Relaxed structures from a DFT study of Ni on Ga's site at the threading edge (a-type) dislocation in GaN (P63mc)

They can include metastable forms and reference structures, such as a clean host or a free molecule. Learned potentials proposed many of the starting structures, and made any amorphous part.

The defect in the dipole's cell (Ga339N340Ni, charge -1, net moment 1.9 μB), relaxed in r2SCAN:
680
Lattice="27.1054 0 -0.0001 1.511 27.6512 -0.0001 0 0 10.3674" pbc="T T T"
Ga 7.867 4.749 -0.001
Ga 19.522 7.011 -0.001
Ga 17.973 9.804 0.004
Ga 21.074 9.769 0.003
Ga 24.166 9.849 0.002
Ga 14.91 9.944 0.003
Ga 27.194 10.047 0.001
Ga 11.895 10.132 0.002
Ga 19.519 12.538 0.006
Ga 22.58 12.562 0.004
Ga 16.497 12.692 0.005
Ga 25.586 12.769 0
Ga 13.502 12.899 0.003
Ga 10.527 13.126 0.002
Ga 4.45 13.268 -0.001
Ga 7.513 13.288 0.001
Ga 21.039 15.252 0.002
Ga 18.057 15.419 0.006
Ga 24.013 15.473 0.001
Ga 15.083 15.667 0.005
Ga 12.083 15.866 0.005
Ga 2.891 15.977 0
Ga 9.047 16.017 0.004
Ga 5.967 16.058 0.002
Ga 22.41 18.128 0.026
Ga 16.744 18.418 0.012
Ga 13.71 18.607 0.007
Ga 1.261 18.686 -0.001
Ga 10.628 18.748 0.004
Ga 4.372 18.797 0.001
Ga 7.507 18.816 0.002
Ga 18.897 21.105 0.011
Ga 15.596 21.287 0.002
Ga 12.351 21.446 0.001
Ga 9.122 21.54 0
Ga 17.539 23.889 0.002
Ga 24.533 23.909 0
Ga 14.152 24.073 -0.001
Ga 15.946 26.656 -0.001
N 17.975 9.812 1.948
N 21.077 9.775 1.947
N 24.171 9.857 1.945
N 14.906 9.957 1.95
N 11.878 10.149 1.947
N 27.21 10.058 1.943
N 3.035 10.379 1.924
N 8.943 10.421 1.926
N 5.988 10.653 1.902
N 19.522 12.549 1.94
N 22.573 12.574 1.938
N 16.504 12.707 1.946
N 25.578 12.781 1.94
N 13.51 12.92 1.948
N 1.434 13.071 1.937
N 10.533 13.139 1.941
N 4.437 13.296 1.93
N 7.526 13.317 1.932
N 21.031 15.264 1.922
N 18.055 15.432 1.939
N 24.01 15.481 1.932
N 15.089 15.689 1.949
N 26.968 15.786 1.938
N 12.091 15.883 1.947
N 2.882 15.992 1.939
N 9.059 16.033 1.943
N 5.968 16.07 1.941
N 19.606 18.107 1.914
N 22.429 18.14 1.926
N 16.716 18.441 1.948
N 25.346 18.5 1.931
N 13.699 18.622 1.949
N 1.274 18.695 1.939
N 4.378 18.8 1.944
N 7.511 18.82 1.947
N 10.63 18.757 1.948
N 23.421 21.22 1.865
N 26.553 21.336 1.942
N 2.667 21.479 1.948
N 19.521 1.534 1.961
N 16.192 1.589 1.962
N 22.859 1.578 1.961
N 12.82 1.742 1.963
N 26.252 1.727 1.961
N 2.56 1.908 1.964
N 9.424 1.922 1.965
N 5.996 2.084 1.971
N 17.88 4.279 1.958
N 21.165 4.265 1.958
N 24.474 4.337 1.959
N 14.586 4.372 1.96
N 0.731 4.496 1.961
N 11.244 4.535 1.963
N 4.167 4.708 1.97
N 7.82 4.726 1.971
N 19.523 7.008 1.954
N 22.734 7.03 1.954
N 16.321 7.074 1.955
N 25.956 7.146 1.954
N 13.12 7.215 1.956
N 2.092 7.364 1.952
N 9.893 7.415 1.954
N 5.211 7.798 1.952
N 6.78 7.809 1.953
N 18.771 21.102 1.959
N 15.552 21.288 1.955
N 12.34 21.441 1.955
N 5.897 21.547 1.952
N 9.122 21.533 1.954
N 21.032 23.655 1.973
N 17.536 23.86 1.969
N 24.554 23.911 1.963
N 14.15 24.051 1.961
N 27.95 24.077 1.955
N 4.196 24.218 1.957
N 10.815 24.204 1.96
N 7.509 24.263 1.958
N 19.351 26.464 1.966
N 22.715 26.469 1.965
N 15.948 26.627 1.964
N 26.142 26.64 1.96
N 2.442 26.81 1.96
N 12.559 26.808 1.962
N 5.831 26.963 1.963
N 9.182 26.963 1.964
Ga 17.85 0.674 2.588
Ga 21.194 0.675 2.588
Ga 14.475 0.82 2.59
Ga 24.587 0.824 2.589
Ga 0.888 0.997 2.59
Ga 11.087 0.999 2.591
Ga 4.308 1.167 2.588
Ga 7.682 1.169 2.588
Ga 16.216 3.436 2.59
Ga 19.52 3.38 2.59
Ga 22.832 3.422 2.589
Ga 12.882 3.584 2.59
Ga 26.187 3.564 2.59
Ga 2.483 3.748 2.594
Ga 9.5 3.765 2.594
Ga 5.996 3.964 2.595
Ga 17.907 6.12 2.592
Ga 21.135 6.105 2.592
Ga 14.684 6.214 2.592
Ga 24.375 6.175 2.591
Ga 0.53 6.331 2.59
Ga 11.449 6.375 2.59
Ga 3.818 6.53 2.591
Ga 8.175 6.551 2.593
Ga 19.519 8.844 2.596
Ga 16.399 8.913 2.597
Ga 22.651 8.866 2.595
Ga 25.759 8.98 2.596
Ga 13.323 9.057 2.597
Ga 1.699 9.188 2.596
Ga 10.291 9.246 2.597
Ga 4.61 9.554 2.59
Ga 7.378 9.57 2.59
Ga 17.976 11.641 2.598
Ga 21.057 11.602 2.596
Ga 24.133 11.687 2.595
Ga 14.945 11.8 2.597
Ga 27.149 11.901 2.592
Ga 11.946 11.999 2.595
Ga 3.005 12.2 2.592
Ga 8.973 12.242 2.593
Ga 5.987 12.408 2.592
Ga 19.508 14.362 2.598
Ga 22.577 14.389 2.592
Ga 16.502 14.541 2.596
Ga 25.573 14.617 2.589
Ga 13.528 14.769 2.595
Ga 1.431 14.903 2.59
Ga 10.531 14.972 2.594
Ga 4.443 15.101 2.593
Ga 7.506 15.122 2.595
Ga 21.048 17.052 2.585
Ga 18.075 17.249 2.594
Ga 23.978 17.313 2.579
Ga 15.146 17.537 2.598
Ga 26.918 17.626 2.587
Ga 12.124 17.722 2.594
Ga 2.851 17.817 2.59
Ga 5.949 17.893 2.592
Ga 9.055 17.858 2.594
Ga 20.058 19.837 2.588
Ga 17.063 20.26 2.586
Ga 25.024 20.323 2.56
Ga 13.894 20.453 2.587
Ga 28.201 20.52 2.58
Ga 4.299 20.629 2.586
Ga 10.705 20.588 2.589
Ga 7.506 20.651 2.589
Ga 19.201 22.913 2.597
Ga 22.887 22.929 2.576
Ga 15.781 23.116 2.589
Ga 26.303 23.156 2.576
Ga 2.555 23.309 2.583
Ga 12.443 23.276 2.588
Ga 5.863 23.382 2.586
Ga 9.148 23.37 2.588
Ga 21.035 25.553 2.584
Ga 17.61 25.707 2.587
Ga 24.471 25.735 2.586
Ga 14.212 25.89 2.589
Ga 27.882 25.909 2.586
Ga 10.84 26.048 2.588
Ga 4.166 26.059 2.587
Ga 7.507 26.108 2.587
Ni 22.347 19.931 2.708
N 17.911 6.127 4.546
N 21.128 6.114 4.545
N 14.708 6.216 4.545
N 24.35 6.182 4.543
N 0.448 6.324 4.54
N 11.533 6.364 4.541
N 3.562 6.491 4.521
N 8.437 6.511 4.522
N 19.515 8.84 4.54
N 16.401 8.904 4.54
N 22.644 8.861 4.539
N 13.34 9.042 4.539
N 25.742 8.969 4.536
N 1.662 9.169 4.531
N 10.332 9.224 4.534
N 4.538 9.541 4.502
N 7.453 9.557 4.503
N 17.965 11.626 4.537
N 21.056 11.59 4.535
N 24.141 11.671 4.533
N 14.936 11.781 4.539
N 27.156 11.883 4.532
N 11.942 11.979 4.538
N 3.002 12.194 4.523
N 8.978 12.236 4.526
N 5.988 12.373 4.513
N 19.494 14.338 4.529
N 22.586 14.364 4.524
N 16.489 14.521 4.535
N 25.586 14.598 4.528
N 13.517 14.747 4.54
N 1.44 14.891 4.53
N 10.523 14.959 4.536
N 4.45 15.084 4.528
N 7.499 15.105 4.53
N 21.02 16.996 4.502
N 18.072 17.232 4.521
N 23.979 17.286 4.512
N 15.15 17.517 4.542
N 26.911 17.611 4.53
N 12.123 17.708 4.542
N 2.85 17.806 4.534
N 9.05 17.848 4.539
N 5.947 17.885 4.536
N 17.136 20.249 4.545
N 24.925 20.307 4.531
N 13.913 20.449 4.548
N 28.17 20.52 4.54
N 4.29 20.633 4.542
N 10.708 20.588 4.546
N 7.503 20.653 4.544
N 26.294 23.17 4.546
N 2.552 23.327 4.547
N 5.862 23.397 4.548
N 9.147 23.383 4.55
N 17.846 0.699 4.556
N 21.196 0.701 4.555
N 14.473 0.848 4.554
N 24.585 0.852 4.552
N 0.887 1.027 4.554
N 11.087 1.024 4.555
N 4.313 1.201 4.559
N 7.677 1.201 4.559
N 19.519 3.398 4.551
N 22.83 3.443 4.55
N 16.217 3.454 4.551
N 12.889 3.601 4.552
N 26.178 3.584 4.55
N 2.469 3.764 4.558
N 9.514 3.778 4.559
N 5.996 4.025 4.571
N 20.191 19.838 4.558
N 21.765 19.844 4.561
N 19.212 22.934 4.568
N 22.853 22.959 4.554
N 15.789 23.126 4.558
N 12.444 23.289 4.552
N 21.032 25.581 4.562
N 17.607 25.737 4.555
N 24.466 25.757 4.554
N 14.211 25.915 4.554
N 27.881 25.937 4.551
N 4.169 26.087 4.552
N 7.506 26.13 4.552
N 10.836 26.073 4.554
Ga 4.884 7.715 5.086
Ga 7.11 7.73 5.087
Ga 16.189 1.611 5.18
Ga 19.521 1.553 5.18
Ga 22.861 1.602 5.179
Ga 12.821 1.765 5.181
Ga 26.248 1.752 5.18
Ga 2.555 1.932 5.18
Ga 9.428 1.943 5.18
Ga 5.995 2.118 5.178
Ga 17.881 4.29 5.18
Ga 21.163 4.278 5.18
Ga 14.592 4.383 5.179
Ga 24.467 4.352 5.178
Ga 0.711 4.507 5.176
Ga 11.263 4.542 5.176
Ga 4.121 4.732 5.182
Ga 7.867 4.749 5.183
Ga 19.522 7.01 5.183
Ga 22.721 7.033 5.182
Ga 16.333 7.072 5.182
Ga 25.912 7.145 5.179
Ga 13.166 7.209 5.179
Ga 1.946 7.352 5.179
Ga 10.042 7.4 5.18
Ga 17.972 9.802 5.188
Ga 21.074 9.769 5.187
Ga 24.166 9.849 5.186
Ga 14.909 9.943 5.186
Ga 27.194 10.047 5.184
Ga 11.895 10.132 5.186
Ga 3.011 10.377 5.179
Ga 8.968 10.417 5.18
Ga 5.989 10.576 5.168
Ga 19.517 12.535 5.191
Ga 22.58 12.561 5.188
Ga 16.495 12.69 5.188
Ga 25.586 12.768 5.183
Ga 13.501 12.898 5.187
Ga 1.441 13.061 5.182
Ga 10.527 13.126 5.186
Ga 4.45 13.268 5.183
Ga 7.513 13.288 5.184
Ga 21.034 15.243 5.192
Ga 18.049 15.413 5.19
Ga 24.014 15.469 5.183
Ga 15.08 15.666 5.189
Ga 26.974 15.772 5.181
Ga 12.082 15.866 5.188
Ga 2.89 15.977 5.184
Ga 9.047 16.017 5.187
Ga 5.966 16.058 5.185
Ga 19.63 18.067 5.203
Ga 22.399 18.098 5.18
Ga 16.734 18.418 5.194
Ga 25.312 18.482 5.178
Ga 13.705 18.608 5.19
Ga 1.26 18.686 5.182
Ga 10.626 18.748 5.188
Ga 4.371 18.797 5.184
Ga 7.506 18.816 5.186
Ga 18.829 21.117 5.194
Ga 23.189 21.13 5.16
Ga 15.582 21.286 5.183
Ga 26.487 21.333 5.171
Ga 12.346 21.446 5.183
Ga 2.646 21.487 5.178
Ga 9.12 21.541 5.183
Ga 5.889 21.556 5.181
Ga 21.034 23.701 5.187
Ga 17.534 23.897 5.188
Ga 24.539 23.913 5.177
Ga 14.149 24.074 5.183
Ga 27.942 24.098 5.177
Ga 4.193 24.24 5.179
Ga 10.812 24.224 5.182
Ga 7.506 24.282 5.181
Ga 19.348 26.493 5.179
Ga 22.72 26.496 5.179
Ga 15.945 26.658 5.182
Ga 26.138 26.664 5.181
Ga 2.44 26.839 5.18
Ga 12.557 26.835 5.182
Ga 5.834 26.99 5.179
Ga 9.177 26.988 5.18
N 19.521 1.533 7.145
N 16.192 1.589 7.146
N 22.859 1.576 7.145
N 12.819 1.745 7.146
N 26.251 1.726 7.144
N 2.56 1.908 7.147
N 9.423 1.923 7.149
N 17.881 4.279 7.142
N 21.165 4.265 7.142
N 24.473 4.336 7.142
N 14.586 4.372 7.144
N 0.73 4.496 7.145
N 11.243 4.536 7.146
N 19.524 7.008 7.138
N 22.734 7.03 7.137
N 16.322 7.074 7.139
N 25.956 7.145 7.138
N 13.12 7.214 7.14
N 2.092 7.363 7.135
N 9.893 7.415 7.137
N 5.211 7.798 7.135
N 6.78 7.809 7.136
N 17.976 9.813 7.133
N 21.077 9.776 7.131
N 24.17 9.858 7.129
N 14.905 9.955 7.134
N 11.877 10.148 7.131
N 27.21 10.056 7.127
N 3.035 10.379 7.108
N 8.942 10.421 7.11
N 5.988 10.652 7.085
N 19.524 12.555 7.125
N 22.572 12.577 7.122
N 16.502 12.703 7.13
N 25.58 12.776 7.123
N 13.509 12.918 7.132
N 1.434 13.069 7.121
N 10.533 13.138 7.125
N 4.437 13.296 7.114
N 7.526 13.316 7.115
N 21.034 15.284 7.111
N 18.046 15.424 7.122
N 24.019 15.471 7.115
N 15.085 15.685 7.133
N 26.97 15.784 7.122
N 12.088 15.882 7.13
N 2.884 15.992 7.122
N 9.058 16.033 7.126
N 5.968 16.07 7.124
N 19.572 18.098 7.108
N 22.481 18.114 7.09
N 16.697 18.441 7.133
N 25.356 18.496 7.115
N 13.688 18.621 7.133
N 1.28 18.695 7.122
N 4.38 18.801 7.128
N 7.51 18.82 7.13
N 10.625 18.757 7.132
N 18.587 21.154 7.121
N 23.455 21.171 7.093
N 15.499 21.296 7.136
N 26.573 21.34 7.122
N 12.321 21.444 7.137
N 2.674 21.481 7.131
N 5.897 21.548 7.135
N 9.116 21.534 7.137
N 24.556 23.899 7.141
N 14.14 24.058 7.144
N 27.953 24.078 7.138
N 4.197 24.219 7.14
N 10.811 24.206 7.143
N 7.508 24.264 7.142
N 22.715 26.463 7.149
N 15.942 26.635 7.147
N 26.141 26.636 7.145
N 2.442 26.811 7.143
N 12.557 26.811 7.146
N 5.831 26.964 7.147
N 9.181 26.964 7.148
N 5.995 2.085 7.155
N 4.167 4.708 7.154
N 7.82 4.727 7.155
N 21.027 23.641 7.159
N 17.516 23.884 7.152
N 19.35 26.463 7.15
Ga 19.914 19.93 7.673
Ga 22.141 19.941 7.663
Ga 17.851 0.674 7.772
Ga 21.193 0.672 7.771
Ga 14.473 0.825 7.774
Ga 24.586 0.822 7.773
Ga 0.888 0.997 7.774
Ga 11.086 1.001 7.775
Ga 4.308 1.168 7.771
Ga 7.681 1.17 7.772
Ga 16.217 3.436 7.774
Ga 19.521 3.379 7.774
Ga 22.832 3.421 7.773
Ga 12.881 3.586 7.774
Ga 26.186 3.563 7.773
Ga 2.483 3.748 7.777
Ga 9.499 3.766 7.778
Ga 5.995 3.964 7.779
Ga 17.907 6.12 7.776
Ga 21.135 6.105 7.776
Ga 14.684 6.215 7.775
Ga 24.375 6.175 7.774
Ga 0.53 6.33 7.773
Ga 11.448 6.376 7.774
Ga 3.818 6.529 7.775
Ga 8.175 6.551 7.776
Ga 19.519 8.845 7.78
Ga 16.4 8.913 7.781
Ga 22.651 8.866 7.779
Ga 25.758 8.98 7.779
Ga 13.322 9.056 7.781
Ga 1.7 9.187 7.78
Ga 10.291 9.246 7.781
Ga 4.61 9.554 7.774
Ga 7.378 9.57 7.774
Ga 17.977 11.644 7.782
Ga 21.058 11.604 7.78
Ga 24.132 11.688 7.778
Ga 14.943 11.797 7.781
Ga 27.151 11.898 7.776
Ga 11.945 11.998 7.779
Ga 3.006 12.199 7.776
Ga 8.972 12.242 7.777
Ga 5.987 12.408 7.776
Ga 19.51 14.37 7.781
Ga 22.576 14.394 7.777
Ga 16.498 14.535 7.781
Ga 25.579 14.608 7.774
Ga 13.525 14.766 7.779
Ga 1.434 14.901 7.774
Ga 10.529 14.971 7.778
Ga 4.444 15.101 7.777
Ga 7.506 15.121 7.779
Ga 21.04 17.081 7.771
Ga 18.056 17.241 7.782
Ga 24.009 17.29 7.774
Ga 15.133 17.533 7.781
Ga 26.929 17.622 7.77
Ga 12.118 17.72 7.779
Ga 2.855 17.816 7.774
Ga 5.949 17.892 7.776
Ga 9.053 17.858 7.778
Ga 16.99 20.264 7.786
Ga 25.072 20.314 7.761
Ga 13.866 20.454 7.774
Ga 28.213 20.52 7.766
Ga 4.302 20.629 7.77
Ga 10.696 20.589 7.774
Ga 7.504 20.651 7.773
Ga 19.165 22.915 7.776
Ga 22.902 22.931 7.762
Ga 15.769 23.119 7.769
Ga 26.311 23.155 7.762
Ga 2.558 23.31 7.767
Ga 12.438 23.278 7.771
Ga 5.863 23.383 7.77
Ga 9.146 23.371 7.772
Ga 21.032 25.546 7.768
Ga 17.603 25.718 7.774
Ga 24.471 25.728 7.77
Ga 14.209 25.894 7.773
Ga 27.883 25.909 7.77
Ga 10.839 26.05 7.772
Ga 4.166 26.06 7.77
Ga 7.506 26.109 7.771
N 17.846 0.7 9.739
N 21.197 0.702 9.738
N 14.473 0.847 9.738
N 24.585 0.852 9.736
N 0.886 1.027 9.738
N 11.087 1.024 9.739
N 4.313 1.201 9.742
N 7.677 1.2 9.743
N 19.519 3.398 9.734
N 22.83 3.444 9.734
N 16.217 3.454 9.735
N 12.889 3.6 9.736
N 26.178 3.584 9.734
N 2.469 3.764 9.742
N 9.514 3.778 9.743
N 17.911 6.127 9.729
N 21.128 6.114 9.729
N 14.709 6.216 9.728
N 24.35 6.182 9.727
N 0.448 6.324 9.723
N 11.534 6.364 9.725
N 3.562 6.491 9.704
N 8.437 6.511 9.706
N 19.515 8.841 9.724
N 16.401 8.905 9.724
N 22.644 8.861 9.722
N 13.34 9.043 9.723
N 25.742 8.969 9.719
N 1.662 9.169 9.715
N 10.333 9.225 9.718
N 4.538 9.54 9.686
N 7.453 9.557 9.687
N 17.967 11.628 9.72
N 21.056 11.591 9.719
N 24.141 11.672 9.716
N 14.938 11.783 9.723
N 27.156 11.883 9.717
N 11.943 11.98 9.722
N 3.002 12.194 9.707
N 8.979 12.236 9.71
N 5.988 12.373 9.697
N 19.499 14.342 9.71
N 22.589 14.365 9.707
N 16.495 14.525 9.72
N 25.586 14.598 9.713
N 13.52 14.748 9.724
N 1.441 14.89 9.714
N 10.524 14.96 9.72
N 4.451 15.084 9.712
N 7.5 15.105 9.714
N 21.045 17.008 9.684
N 18.089 17.24 9.711
N 23.979 17.29 9.703
N 15.157 17.518 9.727
N 26.914 17.61 9.713
N 12.126 17.709 9.726
N 2.851 17.807 9.718
N 9.051 17.848 9.723
N 5.947 17.886 9.72
N 20.257 19.848 9.719
N 21.818 19.859 9.695
N 17.157 20.251 9.747
N 24.924 20.3 9.713
N 13.919 20.45 9.736
N 28.169 20.52 9.725
N 4.29 20.633 9.727
N 10.711 20.588 9.732
N 7.504 20.654 9.729
N 19.216 22.933 9.748
N 22.849 22.965 9.724
N 15.791 23.126 9.739
N 26.291 23.169 9.731
N 2.552 23.327 9.731
N 12.445 23.289 9.736
N 5.862 23.397 9.732
N 9.147 23.382 9.734
N 21.032 25.586 9.744
N 17.608 25.735 9.742
N 24.466 25.754 9.737
N 14.212 25.914 9.739
N 27.881 25.936 9.735
N 4.169 26.087 9.736
N 7.506 26.129 9.736
N 10.836 26.072 9.738
N 5.996 4.025 9.755
Ga 4.884 7.715 10.27
Ga 7.11 7.73 10.271
Ga 16.189 1.611 10.364
Ga 19.521 1.553 10.363
Ga 22.861 1.602 10.363
Ga 12.822 1.764 10.365
Ga 26.248 1.751 10.364
Ga 2.555 1.931 10.364
Ga 9.428 1.942 10.364
Ga 5.996 2.118 10.361
Ga 17.881 4.29 10.364
Ga 21.163 4.279 10.364
Ga 14.592 4.383 10.363
Ga 24.467 4.352 10.362
Ga 0.711 4.507 10.36
Ga 11.263 4.542 10.36
Ga 4.121 4.732 10.366
Ga 22.721 7.033 10.365
Ga 16.333 7.073 10.366
Ga 25.912 7.145 10.363
Ga 13.166 7.209 10.363
Ga 1.946 7.352 10.363
Ga 10.042 7.4 10.364
Ga 3.011 10.377 10.363
Ga 8.968 10.417 10.364
Ga 5.989 10.576 10.352
Ga 1.441 13.061 10.366
Ga 26.974 15.772 10.365
Ga 19.659 18.092 10.362
Ga 25.317 18.482 10.363
Ga 23.178 21.132 10.357
Ga 26.48 21.332 10.358
Ga 2.645 21.487 10.363
Ga 5.89 21.556 10.365
Ga 21.039 23.706 10.362
Ga 27.94 24.097 10.362
Ga 4.193 24.24 10.363
Ga 10.813 24.223 10.365
Ga 7.507 24.281 10.365
Ga 19.349 26.494 10.363
Ga 22.721 26.497 10.361
Ga 26.137 26.663 10.364
Ga 2.44 26.838 10.364
Ga 12.557 26.834 10.366
Ga 5.834 26.99 10.363
Ga 9.177 26.988 10.364
